Relaxed point defects in BiTa2O6F (Imma)

Each is one defect in a periodic cell, named by the atoms that it adds and removes. Nearby atoms may have rearranged, and its site needn't be the most stable one. Unless it was free, the lattice is the bulk crystal's, which may come from another functional.

W in place of one Ta atom (Bi8F8O48Ta15W, charge +1), loosely relaxed in r2SCAN:
80
Lattice="-7.3048 7.5104 0 -7.3048 -7.5104 0 -7.3048 0 10.4229" pbc="T T T"
Bi -7.578 -0.034 0.038
Ta -3.661 -0.157 0.095
Ta -10.962 -0.149 0.098
Bi -0.273 -0.058 0.067
O -10.918 -1.977 0.561
O -3.666 -1.979 0.571
O -9.349 -4.304 1.171
F -7.706 -1.951 1.186
O -9.397 3.208 1.161
F -7.724 5.547 1.221
O -9.368 0.449 1.255
O -2.076 0.423 1.28
O -12.302 3.223 1.312
O -4.939 3.228 1.32
O -4.926 0.432 1.429
O -12.189 0.421 1.472
O -7.225 -5.708 1.83
O -7.23 1.852 1.831
Ta -9.113 -5.622 2.629
Ta -12.765 1.868 2.582
Ta -9.119 1.88 2.648
Ta -5.462 1.872 2.57
O -10.865 -5.62 3.402
O -10.887 1.915 3.42
O -8.539 -4.233 3.821
O -8.559 3.344 3.776
O -15.842 0.518 3.941
O -8.619 0.549 3.935
O -13.028 -4.188 3.965
F -11.364 -1.806 4.018
O -13.038 3.284 4.003
F -11.407 5.695 4.034
O -13.072 0.53 4.093
O -5.735 0.567 4.083
O -7.307 -1.76 4.629
O -14.593 -1.719 4.659
Ta -14.614 -3.575 5.106
Ta -7.304 -3.529 5.12
Bi -11.235 -3.715 5.174
Bi -11.232 3.782 5.178
Bi -11.245 0.035 5.259
Bi -3.958 0.037 5.265
W -14.641 0.16 5.313
Ta -7.33 0.208 5.332
O -14.598 1.886 5.794
O -7.308 2.019 5.798
O -13.023 -3.175 6.347
F -11.397 -5.56 6.41
O -13.079 -0.425 6.445
F -11.396 1.941 6.418
O -13.026 4.31 6.368
O -15.902 -3.181 6.496
O -8.585 -3.241 6.53
O -5.743 -0.44 6.469
O -15.811 -0.421 6.616
O -8.571 -0.431 6.651
O -10.881 -1.823 7.025
O -10.867 5.713 7.05
Ta -16.417 -1.904 7.817
Ta -9.113 -1.885 7.794
Ta -12.759 -1.87 7.86
Ta -12.762 5.644 7.876
O -14.53 -1.883 8.605
O -14.532 5.573 8.611
O -12.259 -3.323 9.006
O -12.198 4.186 8.991
O -19.585 -0.528 9.149
O -12.235 -0.515 9.1
O -16.661 -3.318 9.173
F -15.017 1.811 9.219
O -16.71 4.191 9.178
F -15.012 -5.714 9.253
O -9.364 -0.566 9.291
O -16.677 -0.531 9.26
O -18.269 1.78 9.873
O -10.918 1.781 9.881
Ta -18.295 3.602 10.346
Ta -10.968 3.602 10.348
Bi -14.848 -3.805 10.391
Bi -14.911 3.711 10.389

W in place of one Ta atom (Bi8F8O48Ta15W, charge -1), loosely relaxed in r2SCAN:
80
Lattice="-7.3048 7.5104 0 -7.3048 -7.5104 0 -7.3048 0 10.4229" pbc="T T T"
Ta -10.984 -0.181 0.095
Ta -3.597 -0.184 0.124
Bi -6.983 -0.07 0.102
O -10.959 -2.006 0.576
O -3.66 -2.006 0.584
O -5.214 3.184 1.146
O -5.215 -4.366 1.166
F -6.888 -1.981 1.25
O -9.573 3.198 1.205
F -6.989 5.556 1.164
O -9.611 -4.351 1.333
O -12.602 0.348 1.295
O -5.179 0.413 1.3
O -9.687 0.391 1.408
O -2.277 0.348 1.454
O -7.361 -5.583 1.576
O -7.367 1.797 1.864
Ta -9.211 1.865 2.539
Ta -9.008 -5.754 2.63
Ta -12.995 1.717 2.708
Ta -5.479 1.864 2.672
O -10.988 -5.533 3.33
O -11.063 1.979 3.288
O -13.363 3.303 3.773
O -6.012 3.36 3.795
O -8.847 -4.206 3.941
O -8.873 3.361 3.895
F -10.62 -1.771 3.953
O -5.938 0.572 4.004
F -10.7 5.8 4.024
O -8.89 0.59 4.083
O -12.85 0.449 4.19
O -16.383 0.513 4.162
O -14.634 -1.683 4.525
O -7.307 -1.733 4.587
Bi -10.671 -3.73 5.044
Bi -10.7 3.795 5.023
Ta -14.614 -3.543 5.086
Ta -7.293 -3.499 5.061
W -14.63 0.214 5.074
Bi -10.777 0.044 5.263
Bi -18.096 0.02 5.442
Ta -7.337 0.225 5.355
O -14.642 1.88 5.713
O -7.338 2.052 5.774
O -8.888 -3.193 6.303
O -8.916 4.352 6.289
F -10.583 -5.477 6.424
O -16.135 -0.436 6.419
F -10.668 2.012 6.358
O -13.383 -3.143 6.492
O -13.344 -0.416 6.523
O -8.786 -0.444 6.53
O -13.325 4.245 6.483
O -6.031 -0.454 6.632
O -11.037 -1.789 7.042
O -11.046 5.687 7.036
Ta -12.849 -1.763 7.739
Ta -16.443 -1.861 7.824
Ta -9.186 -1.917 7.84
Ta -12.82 5.571 7.79
O -14.692 -1.798 8.6
O -14.689 5.542 8.587
O -9.703 -3.365 8.973
O -16.954 -3.323 8.995
O -12.513 -3.283 9.138
O -17.046 -0.548 9.083
F -14.181 -5.715 9.154
O -9.609 -0.567 9.159
F -14.205 1.751 9.231
O -12.496 4.164 9.162
O -19.867 -0.588 9.265
O -12.507 -0.528 9.286
O -18.322 1.734 9.865
O -10.915 1.739 9.89
Ta -18.299 3.569 10.331
Bi -14.285 -3.838 10.395
Bi -21.683 -0.061 10.367
Ta -10.86 3.565 10.385
Bi -14.297 3.67 10.386

W in place of one Ta atom (Bi8F8O48Ta15W, atomic moments summing to 0.9 μB), loosely relaxed in r2SCAN:
80
Lattice="-7.3048 7.5104 0 -7.3048 -7.5104 0 -7.3048 0 10.4229" pbc="T T T"
Bi -0.289 -0.048 0.047
Ta -10.969 -0.163 0.099
Ta -3.664 -0.162 0.089
Bi -7.596 -0.049 0.055
O -10.943 -1.981 0.572
O -3.648 -1.982 0.569
O -9.363 -4.321 1.163
F -7.738 -1.952 1.203
O -9.366 3.202 1.152
F -7.716 5.55 1.202
O -9.382 0.443 1.263
O -2.076 0.421 1.26
O -12.252 3.22 1.326
O -4.958 3.223 1.299
O -12.215 0.42 1.445
O -4.913 0.427 1.436
O -7.225 -5.69 1.823
O -7.226 1.834 1.83
Ta -12.77 1.867 2.579
Ta -5.451 1.882 2.569
Ta -9.109 -5.683 2.669
Ta -9.112 1.881 2.651
O -10.891 -5.58 3.409
O -10.877 1.916 3.405
O -8.553 -4.216 3.803
O -8.565 3.348 3.78
O -15.908 0.526 3.931
O -8.595 0.551 3.927
O -13.047 -4.184 3.96
F -11.351 -1.821 4.01
O -13.045 3.285 3.994
F -11.408 5.678 4.03
O -13.009 0.53 4.071
O -5.72 0.562 4.079
O -7.302 -1.758 4.616
O -14.584 -1.725 4.661
Ta -14.625 -3.558 5.114
Ta -7.317 -3.523 5.096
Bi -11.251 -3.738 5.159
Bi -11.248 3.78 5.202
Bi -11.212 0.023 5.259
Bi -3.928 0.021 5.26
W -14.573 0.175 5.323
Ta -7.302 0.215 5.33
O -14.586 1.901 5.792
O -7.298 2.012 5.8
F -11.395 -5.578 6.409
O -13.028 -3.193 6.356
F -11.399 1.928 6.425
O -13.048 4.294 6.37
O -15.914 -3.207 6.504
O -8.597 -3.245 6.513
O -13.021 -0.444 6.463
O -5.732 -0.448 6.463
O -15.885 -0.442 6.62
O -8.554 -0.441 6.645
O -10.875 -1.839 7.041
O -10.897 5.664 7.025
Ta -9.107 -1.89 7.786
Ta -16.41 -1.845 7.769
Ta -12.767 -1.885 7.863
Ta -12.753 5.626 7.87
O -14.531 -1.914 8.608
O -14.53 5.575 8.606
O -12.221 -3.333 8.998
O -12.212 4.179 9.001
O -19.576 -0.531 9.134
O -12.258 -0.529 9.12
F -15.025 -5.716 9.229
O -16.677 -3.311 9.177
F -15.015 1.797 9.223
O -16.684 4.186 9.177
O -9.371 -0.564 9.275
O -16.681 -0.54 9.275
O -18.257 1.774 9.869
O -10.937 1.771 9.863
Ta -18.273 3.593 10.346
Ta -10.94 3.591 10.342
Bi -14.907 -3.803 10.386
Bi -14.888 3.708 10.381

W in place of one Ta atom (Bi8F8O48Ta15W, charge -3), loosely relaxed in r2SCAN:
80
Lattice="-7.3048 7.5104 0 -7.3048 -7.5104 0 -7.3048 0 10.4229" pbc="T T T"
Bi -7.028 -0.018 0.024
Ta -3.608 -0.014 0.035
Bi -7.563 3.803 0.044
O -10.959 -1.872 0.582
O -3.684 -1.879 0.551
Bi -7.176 -3.53 0.892
O -12.532 0.611 1.14
F -7.369 5.775 1.092
O -5.241 0.541 1.15
O -9.389 3.305 1.213
O -9.403 -4.267 1.315
O -9.589 0.469 1.278
O -12.282 3.336 1.318
O -5.014 3.302 1.281
O -2.49 0.508 1.44
F -7.108 -1.432 1.81
O -14.741 1.126 1.836
O -7.342 1.876 1.859
Ta -9.232 1.813 2.602
W -13.095 2.009 2.594
Ta -5.478 1.997 2.566
Ta -9.022 -5.655 2.677
O -11.071 1.833 3.215
O -10.995 -5.634 3.397
O -6.033 3.299 3.837
O -13.19 0.518 3.919
O -8.729 0.485 3.893
O -5.783 0.467 3.922
F -11.012 5.647 3.897
F -11.049 -1.935 3.95
O -12.886 3.329 4.037
O -8.922 3.259 3.992
O -8.997 -4.192 4.071
O -16.216 0.456 4.05
O -7.337 -1.933 4.548
O -14.679 -1.893 4.597
Bi -11.334 0.041 5.011
Ta -14.561 3.609 5.045
Ta -7.309 -0.113 5.113
Bi -3.898 0.066 5.072
Ta -14.746 -0.101 5.186
Ta -7.331 3.668 5.247
Bi -10.8 3.792 5.151
Bi -10.716 -3.706 5.335
O -7.287 1.84 5.727
O -14.61 1.864 5.741
O -13.069 -0.469 6.338
F -11.053 1.864 6.301
F -10.93 -5.668 6.432
O -8.823 -3.274 6.423
O -5.772 -0.516 6.362
O -13.272 -3.246 6.49
O -8.563 -0.482 6.54
O -13.301 4.235 6.468
O -8.8 4.21 6.469
O -15.97 -0.484 6.561
O -10.927 -1.812 6.968
O -10.94 5.583 6.99
Ta -12.763 5.535 7.749
Ta -12.778 -1.88 7.775
Ta -9.097 -1.822 7.781
Ta -16.427 -1.904 7.862
O -14.581 -1.797 8.485
O -14.585 5.597 8.516
O -12.133 -3.227 8.947
O -19.758 -0.482 9.122
O -16.958 -0.499 9.073
O -9.611 -0.494 9.09
O -12.269 4.234 9.077
O -16.778 -3.255 9.171
O -12.511 -0.462 9.182
O -16.658 4.245 9.213
F -14.597 1.882 9.293
F -14.339 -5.192 9.748
O -18.234 1.894 9.836
O -10.906 1.884 9.844
Bi -21.63 0.149 10.292
Ta -18.195 -3.781 10.379
Ta -10.962 -3.782 10.373
Ta -18.265 -0.03 10.42

W in place of one Ta atom (Bi8F8O48Ta15W, charge -2, atomic moments summing to 1 μB), loosely relaxed in r2SCAN:
80
Lattice="-7.3048 7.5104 0 -7.3048 -7.5104 0 -7.3048 0 10.4229" pbc="T T T"
Ta -10.925 -3.578 0.057
Ta -3.713 -3.6 0.086
Bi -0.151 0.064 0.072
Ta -10.983 0.198 0.11
Bi -7.467 -3.783 0.207
Bi -7.612 3.779 0.153
O -3.656 -1.786 0.561
O -10.944 -1.771 0.651
O -12.685 0.461 1.085
O -9.255 0.502 1.098
F -7.561 -1.764 1.209
O -5.01 0.532 1.215
O -2.07 0.537 1.15
O -9.371 -4.179 1.256
O -9.438 3.32 1.276
O -4.966 3.318 1.339
F -7.583 5.703 1.321
O -12.32 3.34 1.375
O -7.206 -5.553 1.805
O -7.301 1.963 1.889
Ta -5.486 1.864 2.491
Ta -9.052 -5.634 2.638
W -12.531 1.778 2.553
Ta -9.318 1.809 2.602
O -10.887 -5.669 3.31
O -15.863 0.424 3.785
O -8.695 0.381 3.773
O -10.884 1.897 3.782
O -8.625 -4.282 3.924
O -12.931 0.393 3.943
O -5.753 0.431 3.911
O -8.691 3.222 3.868
O -13.048 -4.297 4.006
F -11.27 -1.912 4.016
O -12.977 3.161 4.011
F -11.327 5.53 3.984
O -14.587 -1.965 4.6
O -7.271 -1.966 4.587
Ta -14.575 -0.119 5.126
Ta -7.355 -0.119 5.082
Bi -3.96 -0.069 5.125
Bi -11.277 -3.804 5.197
Ta -14.55 3.644 5.24
Ta -7.388 3.641 5.19
Bi -11.165 -0.021 5.254
Bi -11.205 3.691 5.297
O -14.529 1.781 5.725
O -7.334 1.783 5.696
O -5.744 -0.513 6.341
F -11.348 -5.718 6.373
O -13.057 -3.324 6.417
O -13.008 -0.564 6.359
O -13.027 4.243 6.445
O -8.608 -0.563 6.484
O -15.866 -0.519 6.5
F -11.367 1.81 6.534
O -15.896 -3.301 6.592
O -8.498 -3.337 6.62
O -10.866 5.709 7.013
O -10.859 -2.01 7.063
Ta -16.414 -1.86 7.802
Ta -12.743 -1.918 7.817
Ta -9.064 -1.914 7.8
Ta -12.725 5.718 7.869
O -14.523 -1.77 8.539
O -14.509 5.668 8.601
O -12.213 -0.458 8.97
O -12.327 -3.267 9.126
O -9.448 -0.464 9.099
O -19.5 -0.429 9.059
O -12.174 4.319 9.07
O -16.726 -0.445 9.187
F -14.934 1.997 9.223
F -14.849 -5.554 9.279
O -16.654 -3.186 9.268
O -16.679 4.289 9.298
O -10.908 1.984 9.848
O -18.247 1.959 9.877
Bi -14.834 0.001 10.251
Ta -10.918 0.154 10.28

W in place of one Ta atom (Bi8F8O48Ta15W, charge +1), loosely relaxed in HSE06:
80
Lattice="-7.3048 7.5104 0 -7.3048 -7.5104 0 -7.3048 0 10.4229" pbc="T T T"
Bi -7.599 -0.034 0.041
Ta -10.958 -0.161 0.1
Ta -3.658 -0.169 0.098
Bi -0.295 -0.056 0.071
O -10.92 -1.972 0.556
O -3.663 -1.974 0.566
O -9.351 -4.304 1.174
F -7.721 -1.953 1.174
O -9.392 3.205 1.158
F -7.738 5.546 1.204
O -2.077 0.434 1.276
O -9.372 0.456 1.251
O -12.281 3.22 1.318
O -4.929 3.228 1.325
O -4.918 0.439 1.424
O -12.189 0.428 1.46
O -7.221 -5.7 1.852
O -7.224 1.852 1.852
Ta -9.103 -5.616 2.633
Ta -12.753 1.867 2.575
Ta -5.451 1.871 2.565
Ta -9.106 1.884 2.652
O -10.86 -5.62 3.379
O -10.882 1.913 3.397
O -8.532 -4.243 3.832
O -8.553 3.338 3.783
O -15.835 0.519 3.94
O -8.601 0.558 3.932
O -13.029 -4.198 3.971
F -11.38 -1.807 4.034
O -13.041 3.273 4.007
F -11.434 5.692 4.046
O -13.072 0.532 4.09
O -5.734 0.572 4.084
O -7.31 -1.758 4.62
O -14.593 -1.728 4.657
Ta -14.608 -3.559 5.101
Ta -7.297 -3.506 5.114
Bi -11.256 -3.716 5.175
Bi -11.254 3.782 5.176
Bi -11.273 0.032 5.261
Bi -3.977 0.03 5.264
W -14.644 0.169 5.316
Ta -7.324 0.228 5.337
O -14.597 1.874 5.799
O -7.307 2.017 5.8
O -13.022 -3.175 6.349
F -11.408 -5.565 6.391
O -13.081 -0.439 6.44
F -11.415 1.943 6.402
O -13.027 4.317 6.365
O -15.885 -3.181 6.502
O -8.567 -3.231 6.531
O -5.743 -0.449 6.464
O -15.808 -0.433 6.607
O -8.562 -0.437 6.646
O -10.875 -1.829 7.05
O -10.861 5.702 7.071
Ta -16.408 -1.909 7.815
Ta -9.1 -1.879 7.789
Ta -12.749 -1.874 7.866
Ta -12.751 5.643 7.88
O -14.525 -1.885 8.585
O -14.527 5.579 8.591
O -12.248 -3.318 9.011
O -12.195 4.192 8.998
O -19.566 -0.531 9.141
O -12.225 -0.52 9.099
O -16.663 -3.311 9.179
F -15.041 1.808 9.236
O -16.708 4.201 9.18
F -15.029 -5.713 9.27
O -9.365 -0.565 9.29
O -16.675 -0.536 9.26
O -18.27 1.784 9.876
O -10.924 1.787 9.886
Ta -18.288 3.59 10.343
Ta -10.969 3.591 10.347
Bi -14.871 -3.803 10.392
Bi -14.928 3.713 10.383

W in place of one Ta atom (Bi8F8O48Ta15W, atomic moments summing to 1 μB), loosely relaxed in HSE06:
80
Lattice="-7.3048 7.5104 0 -7.3048 -7.5104 0 -7.3048 0 10.4229" pbc="T T T"
Ta -10.968 -0.175 0.101
Ta -3.666 -0.174 0.094
Bi -7.611 -0.044 0.058
Bi -0.305 -0.045 0.052
O -10.947 -1.977 0.567
O -3.648 -1.979 0.564
O -9.369 -4.323 1.161
F -7.737 -1.952 1.193
O -9.367 3.201 1.152
F -7.723 5.551 1.191
O -9.385 0.448 1.259
O -2.08 0.43 1.255
O -12.239 3.215 1.329
O -4.947 3.221 1.305
O -12.213 0.43 1.435
O -4.905 0.434 1.436
O -7.223 1.835 1.847
O -7.223 -5.689 1.851
Ta -12.76 1.866 2.571
Ta -5.444 1.883 2.562
Ta -9.099 -5.684 2.681
Ta -9.102 1.884 2.656
O -10.889 -5.577 3.39
O -10.873 1.915 3.385
O -8.547 -4.223 3.81
O -8.555 3.339 3.784
O -15.912 0.526 3.935
O -8.584 0.558 3.926
O -13.048 -4.193 3.966
F -11.359 -1.817 4.028
O -13.047 3.277 3.996
F -11.417 5.681 4.038
O -13.008 0.529 4.071
O -5.72 0.566 4.08
O -7.305 -1.759 4.612
O -14.588 -1.73 4.664
Ta -14.623 -3.548 5.116
Ta -7.313 -3.513 5.092
Bi -11.268 -3.736 5.157
Bi -11.267 3.78 5.196
Bi -11.23 0.024 5.261
Bi -3.942 0.019 5.261
W -14.562 0.179 5.321
Ta -7.299 0.224 5.332
O -14.584 1.893 5.789
O -7.296 2.008 5.799
F -11.391 -5.578 6.396
O -13.028 -3.191 6.356
F -11.399 1.932 6.41
O -13.048 4.3 6.365
O -15.902 -3.208 6.508
O -8.577 -3.235 6.517
O -13.022 -0.451 6.458
O -5.735 -0.455 6.459
O -15.887 -0.452 6.609
O -8.548 -0.447 6.64
O -10.894 5.655 7.044
O -10.87 -1.841 7.06
Ta -9.097 -1.887 7.78
Ta -16.403 -1.842 7.758
Ta -12.758 -1.888 7.87
Ta -12.746 5.624 7.876
O -14.53 -1.914 8.583
O -14.528 5.581 8.593
O -12.213 -3.327 9.002
O -12.212 4.186 9.006
O -19.557 -0.536 9.124
O -12.251 -0.537 9.12
F -15.041 -5.718 9.243
O -16.684 -3.305 9.182
F -15.03 1.798 9.239
O -16.687 4.196 9.18
O -9.374 -0.564 9.276
O -16.68 -0.545 9.277
O -18.258 1.777 9.871
O -10.947 1.773 9.866
Ta -18.273 3.58 10.343
Ta -10.944 3.578 10.339
Bi -14.927 -3.802 10.385
Bi -14.904 3.71 10.378

W in place of one Ta atom (Bi8F8O48Ta15W, charge -1), loosely relaxed in HSE06:
80
Lattice="-7.3048 7.5104 0 -7.3048 -7.5104 0 -7.3048 0 10.4229" pbc="T T T"
Ta -10.979 -0.189 0.095
Ta -3.6 -0.191 0.118
Bi -6.967 -0.064 0.1
O -10.958 -1.999 0.568
O -3.651 -1.997 0.575
O -5.216 3.187 1.143
F -6.956 5.557 1.15
O -5.207 -4.369 1.171
F -6.867 -1.972 1.233
O -9.598 3.195 1.224
O -9.636 -4.361 1.336
O -12.6 0.365 1.287
O -5.181 0.426 1.286
O -9.7 0.4 1.41
O -2.296 0.367 1.444
O -7.364 -5.581 1.613
O -7.373 1.801 1.873
Ta -9.215 1.864 2.537
Ta -9.028 -5.752 2.625
Ta -12.99 1.717 2.727
Ta -5.491 1.866 2.675
O -10.997 -5.534 3.312
O -11.065 1.972 3.284
O -13.378 3.289 3.78
O -6.027 3.35 3.795
O -8.848 -4.213 3.947
O -8.868 3.348 3.907
F -10.615 -1.782 3.967
O -5.969 0.581 3.986
F -10.688 5.784 4.049
O -16.383 0.516 4.148
O -8.894 0.59 4.085
O -12.852 0.449 4.186
O -14.631 -1.697 4.54
O -7.304 -1.735 4.58
Bi -10.675 3.781 5.037
Bi -10.66 -3.742 5.054
Ta -14.608 -3.531 5.086
Ta -7.298 -3.486 5.057
W -14.63 0.222 5.076
Bi -10.76 0.036 5.259
Bi -18.078 0.017 5.438
Ta -7.341 0.24 5.357
O -14.642 1.87 5.716
O -7.334 2.046 5.78
O -8.889 -3.189 6.301
O -8.913 4.346 6.295
F -10.577 -5.484 6.421
O -16.148 -0.449 6.404
F -10.651 1.993 6.354
O -13.373 -3.152 6.491
O -8.789 -0.453 6.519
O -13.339 -0.434 6.511
O -13.345 4.262 6.488
O -6.044 -0.457 6.629
O -11.036 -1.79 7.057
O -11.05 5.694 7.051
Ta -12.854 -1.765 7.726
Ta -16.453 -1.866 7.833
Ta -9.19 -1.91 7.847
Ta -12.833 5.584 7.782
O -14.694 -1.808 8.566
O -14.692 5.557 8.574
O -9.707 -3.351 8.978
O -16.973 -3.313 8.995
O -12.508 -3.284 9.149
O -17.043 -0.551 9.085
O -9.629 -0.562 9.145
F -14.175 -5.714 9.172
F -14.199 1.756 9.238
O -12.5 4.176 9.161
O -19.861 -0.581 9.263
O -12.511 -0.534 9.284
O -18.31 1.741 9.866
O -10.924 1.748 9.883
Ta -18.293 3.559 10.327
Bi -14.256 -3.837 10.404
Bi -21.654 -0.056 10.381
Ta -10.866 3.555 10.381
Bi -14.276 3.678 10.376
